Relaxed surfaces of CoV5Lu6O24 (I-4)

Miller indices refer to the conventional cell with roughly a = 5.0 Å, c = 33.0 Å. A slab's termination, or an adsorbate's site, needn't be the most stable one. Unless it was free, the lattice is the bulk crystal's, which may come from another functional.

A (001) slab (2 Co, 12 Lu, 48 O and 10 V atoms), relaxed in r2SCAN+U with the first 24 atoms held:
72
Lattice="7.0429 0 0 0 7.0429 0 0 0 30.7165" pbc="T T F"
O 5.599 0.189 6.381
O 4.971 3.331 6.381
O 2.079 3.712 6.382
O 1.449 6.851 6.382
V 0.002 0 7.244
V 3.525 3.521 7.244
Lu 3.523 0 7.375
Lu 0.002 3.522 7.375
O 0.3 1.495 8.134
O 3.224 2.027 8.135
O 3.822 5.016 8.135
O 6.745 5.548 8.135
O 4.927 0.284 9.148
O 5.639 3.238 9.147
O 1.406 3.805 9.147
O 2.117 6.759 9.147
Lu 1.761 1.761 10.016
V 5.282 1.761 9.986
V 1.761 5.282 9.986
Lu 5.282 5.282 10.016
O 6.709 1.385 10.87
O 3.856 2.136 10.87
O 3.187 4.907 10.87
O 0.334 5.657 10.87
O 2.044 0.402 11.923
O 1.477 3.12 11.923
O 5.565 3.923 11.923
O 4.999 6.641 11.923
Lu 0 0 12.749
Co 3.521 0 12.749
Co 0 3.521 12.748
Lu 3.521 3.522 12.749
O 3.922 1.479 13.574
O 6.642 2.042 13.574
O 0.401 5.001 13.574
O 3.121 5.564 13.574
O 1.383 0.335 14.617
O 2.139 3.186 14.616
O 4.904 3.856 14.617
O 5.66 6.708 14.616
V 1.761 1.761 15.502
Lu 5.282 1.76 15.466
Lu 1.761 5.282 15.466
V 5.282 5.282 15.503
O 3.21 1.379 16.364
O 0.311 2.142 16.364
O 6.732 4.9 16.364
O 3.832 5.664 16.364
O 5.62 0.353 17.337
O 4.944 3.166 17.338
O 2.098 3.874 17.337
O 1.423 6.688 17.338
Lu 0.001 3.52 18.242
V 3.521 3.52 18.236
V -0.001 7.042 18.236
Lu 3.522 7.042 18.242
O 0.347 1.462 19.097
O 3.178 2.055 19.097
O 3.868 4.984 19.098
O 6.699 5.577 19.097
O 4.981 0.26 20.1
O 5.595 3.255 20.101
O 1.46 3.781 20.099
O 2.074 6.776 20.101
Lu 1.767 1.757 20.861
Lu 5.288 5.279 20.861
V 5.289 1.756 20.988
V 1.768 5.278 20.987
O 6.731 1.562 21.855
O 3.847 1.95 21.854
O 3.21 5.084 21.855
O 0.326 5.472 21.854

A (001) slab with H added as an adsorbate (2 Co, 1 H, 12 Lu, 48 O and 10 V atoms, net moment 1 μB), relaxed in r2SCAN+U with the first 24 atoms held:
73
Lattice="7.0429 0 0 0 7.0429 0 0 0 30.7165" pbc="T T F"
O 5.599 0.189 6.381
O 4.971 3.331 6.381
O 2.079 3.712 6.382
O 1.449 6.851 6.382
V 0.002 0 7.244
V 3.525 3.521 7.244
Lu 3.523 0 7.375
Lu 0.002 3.522 7.375
O 0.3 1.495 8.134
O 3.224 2.027 8.135
O 3.822 5.016 8.135
O 6.745 5.548 8.135
O 4.927 0.284 9.148
O 5.639 3.238 9.147
O 1.406 3.805 9.147
O 2.117 6.759 9.147
Lu 1.761 1.761 10.016
V 5.282 1.761 9.986
V 1.761 5.282 9.986
Lu 5.282 5.282 10.016
O 6.709 1.385 10.87
O 3.856 2.136 10.87
O 3.187 4.907 10.87
O 0.334 5.657 10.87
O 1.487 3.11 11.859
O 5.552 3.935 11.86
O 2.036 0.39 11.957
O 5.005 6.66 11.956
Lu 3.52 3.524 12.675
Co 7.042 3.527 12.747
Co 3.521 0.005 12.752
Lu 7.041 0.008 12.771
O 3.893 1.491 13.616
O 3.151 5.559 13.613
O 6.687 2.026 13.72
O 0.353 5.031 13.711
O 1.415 0.323 14.682
O 2.151 3.192 14.654
O 4.887 3.861 14.659
O 5.628 6.734 14.685
Lu 5.306 1.783 15.385
Lu 1.733 5.273 15.372
V 1.75 1.774 15.507
V 5.286 5.283 15.506
O 3.849 5.627 16.449
O 3.182 1.432 16.46
O 0.333 2.131 16.459
O 6.707 4.929 16.452
O 5.603 0.379 17.432
O 4.985 3.147 17.431
O 2.086 3.906 17.41
O 1.401 6.678 17.417
Lu 3.493 7.038 18.149
Lu 0.022 3.549 18.179
V 3.533 3.531 18.227
V 7.027 0.011 18.28
O 0.32 1.489 19.181
O 3.222 2.1 19.2
O 3.891 4.947 19.172
O 6.649 5.599 19.186
O 2.081 6.779 20.148
O 4.932 0.306 20.244
O 1.38 3.849 20.257
O 5.627 3.195 20.416
Lu 1.772 1.799 20.795
Lu 5.239 5.274 20.88
V 5.179 1.723 21.146
V 1.718 5.353 21.081
O 3.165 5.147 21.942
O 3.769 1.914 22.009
O 0.254 5.685 21.956
O 6.776 1.367 22.072
H 6.897 0.424 22.329

A (001) slab with H added as an adsorbate (2 Co, 1 H, 12 Lu, 48 O and 10 V atoms, net moment 1 μB), relaxed in r2SCAN+U with the first 24 atoms held:
73
Lattice="7.0429 0 0 0 7.0429 0 0 0 30.7165" pbc="T T F"
O 6.723 1.566 6.382
O 3.837 1.956 6.382
O 3.203 5.087 6.382
O 0.316 5.478 6.381
V 5.28 1.761 7.248
V 1.759 5.283 7.247
Lu 1.759 1.761 7.375
Lu 5.281 5.283 7.375
O 4.973 0.265 8.136
O 5.59 3.257 8.136
O 1.451 3.787 8.135
O 2.068 6.778 8.136
O 0.349 1.461 9.141
O 3.172 2.061 9.141
O 3.87 4.982 9.141
O 6.694 5.582 9.141
V 0 0 10.002
Lu 3.521 0 10.005
Lu 0 3.521 10.005
V 3.521 3.521 10.002
O 5.613 0.364 10.895
O 4.951 3.157 10.895
O 2.092 3.886 10.895
O 1.43 6.679 10.895
O 3.189 1.38 11.857
O 0.307 2.131 11.884
O 6.733 4.917 11.885
O 3.857 5.658 11.858
V 1.753 1.756 12.745
Lu 5.252 1.74 12.767
Lu 1.792 5.3 12.767
V 5.29 5.284 12.75
O 2.098 3.204 13.614
O 4.954 3.833 13.619
O 1.363 0.346 13.651
O 5.672 6.694 13.664
O 3.913 1.491 14.584
O 3.15 5.554 14.579
O 6.629 2.022 14.728
O 0.399 5.011 14.709
Lu 3.525 3.525 15.403
Co 7.038 3.52 15.472
Co 3.528 7.042 15.489
Lu 7.039 7.033 15.544
O 1.482 3.131 16.315
O 2.025 0.357 16.435
O 5.557 3.898 16.357
O 5.009 6.723 16.516
O 3.859 2.151 17.397
O 3.152 4.894 17.39
O 0.311 5.609 17.435
O 6.764 1.401 17.465
Lu 1.806 1.751 18.079
Lu 5.243 5.278 18.141
V 5.284 1.732 18.238
V 1.748 5.273 18.28
O 5.61 3.146 19.188
O 1.379 3.812 19.16
O 2.06 6.753 19.186
O 4.988 0.344 19.259
O 3.8 4.956 20.116
O 6.639 5.566 20.148
O 3.026 1.943 20.306
O 0.487 1.583 20.401
H 1.479 1.676 20.567
Lu 6.929 3.623 20.915
Lu 3.521 6.949 20.866
V 3.443 3.515 21.054
V 6.958 6.973 21.096
O 4.888 3.342 21.928
O 2.022 3.792 21.92
O 5.55 0.125 21.988
O 1.312 6.701 21.959

A (001) slab with H added as an adsorbate (2 Co, 1 H, 12 Lu, 48 O and 10 V atoms, net moment 1 μB), relaxed in r2SCAN+U with the first 24 atoms held:
73
Lattice="7.0429 0 0 0 7.0429 0 0 0 30.7165" pbc="T T F"
O 5.599 0.189 6.381
O 4.971 3.331 6.381
O 2.079 3.712 6.382
O 1.449 6.851 6.382
V 0.002 0 7.244
V 3.525 3.521 7.244
Lu 3.523 0 7.375
Lu 0.002 3.522 7.375
O 0.3 1.495 8.134
O 3.224 2.027 8.135
O 3.822 5.016 8.135
O 6.745 5.548 8.135
O 4.927 0.284 9.148
O 5.639 3.238 9.147
O 1.406 3.805 9.147
O 2.117 6.759 9.147
Lu 1.761 1.761 10.016
V 5.282 1.761 9.986
V 1.761 5.282 9.986
Lu 5.282 5.282 10.016
O 6.709 1.385 10.87
O 3.856 2.136 10.87
O 3.187 4.907 10.87
O 0.334 5.657 10.87
O 2.033 0.408 11.857
O 5.01 6.63 11.858
O 1.489 3.131 11.957
O 5.557 3.908 11.958
Co 0.001 3.518 12.744
Lu 0.001 7.039 12.675
Co 3.52 7.037 12.749
Lu 3.523 3.519 12.778
O 6.668 2.028 13.599
O 0.38 5.005 13.6
O 3.868 1.497 13.724
O 3.175 5.538 13.728
O 1.378 0.331 14.646
O 5.667 6.698 14.649
O 2.116 3.208 14.684
O 4.929 3.827 14.68
Lu 5.264 1.734 15.375
Lu 1.782 5.298 15.388
V 1.779 1.751 15.495
V 5.268 5.279 15.5
O 0.331 2.105 16.401
O 6.715 4.92 16.404
O 3.193 1.416 16.477
O 3.862 5.614 16.494
O 5.635 0.365 17.405
O 4.955 3.144 17.42
O 2.064 3.9 17.436
O 1.44 6.676 17.405
Lu 7.023 3.497 18.091
Lu 3.544 0.013 18.18
V 3.512 3.52 18.246
V 0.019 0 18.266
O 0.387 1.446 19.175
O 3.188 2.119 19.217
O 6.738 5.562 19.169
O 3.799 4.924 19.255
O 4.992 0.314 20.138
O 2.163 6.755 20.157
O 5.776 3.319 20.309
O 1.271 3.682 20.359
H 0.282 3.59 20.549
Lu 1.861 1.647 20.935
Lu 5.282 5.354 20.854
V 5.354 1.755 21.071
V 1.84 5.329 21.078
O 6.779 1.479 21.936
O 3.913 1.935 21.947
O 0.435 5.579 21.939
O 3.237 5.121 21.979

A (001) slab with H added as an adsorbate (2 Co, 1 H, 12 Lu, 48 O and 10 V atoms, net moment 5 μB), relaxed in r2SCAN+U with the first 24 atoms held:
73
Lattice="7.0429 0 0 0 7.0429 0 0 0 30.7165" pbc="T T F"
O 6.723 1.566 6.382
O 3.837 1.956 6.382
O 3.203 5.087 6.382
O 0.316 5.478 6.381
V 5.28 1.761 7.248
V 1.759 5.283 7.247
Lu 1.759 1.761 7.375
Lu 5.281 5.283 7.375
O 4.973 0.265 8.136
O 5.59 3.257 8.136
O 1.451 3.787 8.135
O 2.068 6.778 8.136
O 0.349 1.461 9.141
O 3.172 2.061 9.141
O 3.87 4.982 9.141
O 6.694 5.582 9.141
V 0 0 10.002
Lu 3.521 0 10.005
Lu 0 3.521 10.005
V 3.521 3.521 10.002
O 5.613 0.364 10.895
O 4.951 3.157 10.895
O 2.092 3.886 10.895
O 1.43 6.679 10.895
O 3.2 1.395 11.881
O 0.342 2.142 11.869
O 6.702 4.903 11.868
O 3.842 5.652 11.88
V 1.775 1.781 12.766
Lu 5.309 1.759 12.765
Lu 1.735 5.29 12.763
V 5.269 5.269 12.762
O 1.397 0.336 13.628
O 5.65 6.714 13.626
O 2.161 3.211 13.658
O 4.885 3.84 13.655
O 6.635 2.039 14.6
O 0.428 5.023 14.603
O 3.841 1.417 14.656
O 3.193 5.631 14.658
Lu 0 0.008 15.404
Co 3.52 0 15.519
Co 0.001 3.533 15.49
Lu 3.526 3.523 15.525
O 2.091 0.301 16.432
O 5.549 3.927 16.438
O 4.952 6.737 16.404
O 1.495 3.165 16.473
O 6.704 1.375 17.398
O 3.84 2.131 17.423
O 3.236 4.917 17.44
O 0.317 5.687 17.391
Lu 1.739 1.79 18.143
Lu 5.308 5.288 18.148
V 1.768 5.306 18.211
V 5.281 1.766 18.252
O 4.895 0.325 19.161
O 5.607 3.243 19.162
O 1.461 3.886 19.203
O 2.124 6.713 19.157
O 0.321 1.51 20.146
O 3.166 2.076 20.216
O 6.654 5.623 20.239
O 3.869 4.965 20.426
Lu 7.033 3.574 20.787
Lu 3.474 0.004 20.862
V 6.998 0.078 21.069
V 3.399 3.49 21.132
O 5.527 0.415 21.938
O 1.402 6.908 21.927
O 1.99 3.668 22.001
O 4.995 3.113 22.056
H 5.121 2.155 22.274

A (001) slab with H added as an adsorbate (2 Co, 1 H, 12 Lu, 48 O and 10 V atoms, net moment 1 μB), relaxed in r2SCAN+U with the first 24 atoms held:
73
Lattice="7.0429 0 0 0 7.0429 0 0 0 30.7165" pbc="T T F"
O 6.723 1.566 6.382
O 3.837 1.956 6.382
O 3.203 5.087 6.382
O 0.316 5.478 6.381
V 5.28 1.761 7.248
V 1.759 5.283 7.247
Lu 1.759 1.761 7.375
Lu 5.281 5.283 7.375
O 4.973 0.265 8.136
O 5.59 3.257 8.136
O 1.451 3.787 8.135
O 2.068 6.778 8.136
O 0.349 1.461 9.141
O 3.172 2.061 9.141
O 3.87 4.982 9.141
O 6.694 5.582 9.141
V 0 0 10.002
Lu 3.521 0 10.005
Lu 0 3.521 10.005
V 3.521 3.521 10.002
O 5.613 0.364 10.895
O 4.951 3.157 10.895
O 2.092 3.886 10.895
O 1.43 6.679 10.895
O 3.204 1.388 11.868
O 0.309 2.132 11.88
O 6.737 4.908 11.876
O 3.837 5.657 11.867
V 1.758 1.758 12.739
V 5.286 5.286 12.733
Lu 5.262 1.766 12.777
Lu 1.781 5.278 12.776
O 1.409 0.326 13.628
O 2.122 3.184 13.629
O 4.922 3.862 13.623
O 5.641 6.718 13.618
O 3.96 1.537 14.686
O 6.68 2.038 14.66
O 0.371 5.01 14.663
O 3.077 5.502 14.69
Co 3.52 7.04 15.385
Lu 7.041 0.002 15.484
Co 0.003 3.523 15.461
Lu 3.525 3.52 15.48
O 5.579 3.885 16.336
O 5.038 6.635 16.333
O 2 0.384 16.372
O 1.476 3.184 16.373
O 6.682 1.407 17.392
O 3.843 2.144 17.409
O 3.236 4.896 17.42
O 0.329 5.645 17.394
Lu 1.747 1.713 18.083
Lu 5.297 5.356 18.094
V 1.783 5.292 18.209
V 5.265 1.776 18.26
O 4.883 0.314 19.145
O 5.606 3.276 19.111
O 2.132 6.711 19.145
O 1.469 3.85 19.154
O 0.296 1.494 20.108
O 3.181 2.062 20.198
O 6.674 5.622 20.229
O 3.862 4.963 20.386
Lu 0.002 3.565 20.742
Lu 3.478 7.038 20.863
V 7.003 0.075 21.058
V 3.409 3.485 21.099
O 5.528 0.408 21.923
O 1.414 6.927 21.915
O 5.013 3.114 22.014
O 1.998 3.671 21.962
H 5.133 2.158 22.238

A (001) slab with H added as an adsorbate (2 Co, 1 H, 12 Lu, 48 O and 10 V atoms, net moment 5 μB), relaxed in r2SCAN+U with the first 24 atoms held:
73
Lattice="7.0429 0 0 0 7.0429 0 0 0 30.7165" pbc="T T F"
O 6.723 1.566 6.382
O 3.837 1.956 6.382
O 3.203 5.087 6.382
O 0.316 5.478 6.381
V 5.28 1.761 7.248
V 1.759 5.283 7.247
Lu 1.759 1.761 7.375
Lu 5.281 5.283 7.375
O 4.973 0.265 8.136
O 5.59 3.257 8.136
O 1.451 3.787 8.135
O 2.068 6.778 8.136
O 0.349 1.461 9.141
O 3.172 2.061 9.141
O 3.87 4.982 9.141
O 6.694 5.582 9.141
V 0 0 10.002
Lu 3.521 0 10.005
Lu 0 3.521 10.005
V 3.521 3.521 10.002
O 5.613 0.364 10.895
O 4.951 3.157 10.895
O 2.092 3.886 10.895
O 1.43 6.679 10.895
O 3.18 1.384 11.867
O 0.322 2.129 11.88
O 6.719 4.915 11.877
O 3.861 5.658 11.867
V 1.748 1.747 12.764
Lu 5.256 1.766 12.761
Lu 1.784 5.277 12.761
V 5.292 5.297 12.761
O 2.123 3.193 13.632
O 4.925 3.851 13.632
O 5.672 6.731 13.647
O 1.37 0.313 13.651
O 3.925 1.493 14.596
O 0.335 4.954 14.648
O 3.118 5.548 14.596
O 6.723 2.092 14.65
Lu 3.527 3.522 15.407
Lu 7.04 0 15.505
Co 0.001 3.525 15.491
Co 3.527 7.041 15.483
O 1.41 3.227 16.426
O 5.636 3.829 16.406
O 5.022 6.662 16.439
O 2.024 0.343 16.464
O 6.704 1.392 17.408
O 3.827 2.153 17.388
O 3.245 4.873 17.39
O 0.313 5.652 17.418
Lu 1.741 1.72 18.134
Lu 5.302 5.327 18.149
V 5.26 1.77 18.23
V 1.79 5.282 18.185
O 5.604 3.233 19.141
O 4.888 0.33 19.157
O 1.479 3.864 19.171
O 2.147 6.68 19.156
O 0.336 1.485 20.138
O 3.168 2.056 20.211
O 6.66 5.611 20.247
O 3.888 4.955 20.394
Lu 0.017 3.556 20.755
Lu 3.484 7.029 20.863
V 7.013 0.063 21.074
V 3.423 3.478 21.108
O 5.543 0.404 21.938
O 1.419 6.896 21.932
O 5.018 3.104 22.028
O 2.016 3.674 21.976
H 5.142 2.149 22.253

A (001) slab with H added as an adsorbate (2 Co, 1 H, 12 Lu, 48 O and 10 V atoms, net moment 1 μB), relaxed in r2SCAN+U with the first 24 atoms held:
73
Lattice="7.0429 0 0 0 7.0429 0 0 0 30.7165" pbc="T T F"
O 6.723 1.566 6.382
O 3.837 1.956 6.382
O 3.203 5.087 6.382
O 0.316 5.478 6.381
V 5.28 1.761 7.248
V 1.759 5.283 7.247
Lu 1.759 1.761 7.375
Lu 5.281 5.283 7.375
O 4.973 0.265 8.136
O 5.59 3.257 8.136
O 1.451 3.787 8.135
O 2.068 6.778 8.136
O 0.349 1.461 9.141
O 3.172 2.061 9.141
O 3.87 4.982 9.141
O 6.694 5.582 9.141
V 0 0 10.002
Lu 3.521 0 10.005
Lu 0 3.521 10.005
V 3.521 3.521 10.002
O 5.613 0.364 10.895
O 4.951 3.157 10.895
O 2.092 3.886 10.895
O 1.43 6.679 10.895
O 3.188 1.383 11.859
O 0.309 2.13 11.886
O 6.735 4.912 11.884
O 3.853 5.661 11.857
V 1.754 1.758 12.747
V 5.289 5.286 12.743
Lu 5.252 1.745 12.769
Lu 1.791 5.298 12.769
O 2.098 3.203 13.62
O 4.945 3.841 13.616
O 5.674 6.699 13.65
O 1.371 0.345 13.656
O 3.904 1.49 14.589
O 3.133 5.551 14.587
O 6.644 2.034 14.71
O 0.41 5.013 14.715
Lu 3.525 3.522 15.412
Lu 7.042 0.001 15.523
Co 0.003 3.523 15.482
Co 3.524 7.04 15.49
O 5.567 3.912 16.333
O 1.491 3.147 16.362
O 5.022 6.686 16.449
O 2.027 0.321 16.487
O 6.713 1.421 17.424
O 3.86 2.148 17.4
O 3.225 4.89 17.405
O 0.309 5.629 17.434
Lu 1.766 1.738 18.127
Lu 5.285 5.333 18.142
V 1.788 5.311 18.214
V 5.274 1.766 18.263
O 5.613 3.257 19.135
O 4.897 0.321 19.179
O 1.484 3.869 19.172
O 2.143 6.708 19.18
O 0.326 1.496 20.142
O 3.184 2.066 20.213
O 6.677 5.624 20.267
O 3.884 4.967 20.392
Lu 0.021 3.567 20.759
Lu 3.492 7.042 20.885
V 7.019 0.079 21.089
V 3.427 3.49 21.11
O 1.427 6.924 21.948
O 5.546 0.423 21.953
O 5.023 3.116 22.029
O 2.02 3.685 21.977
H 5.148 2.16 22.254
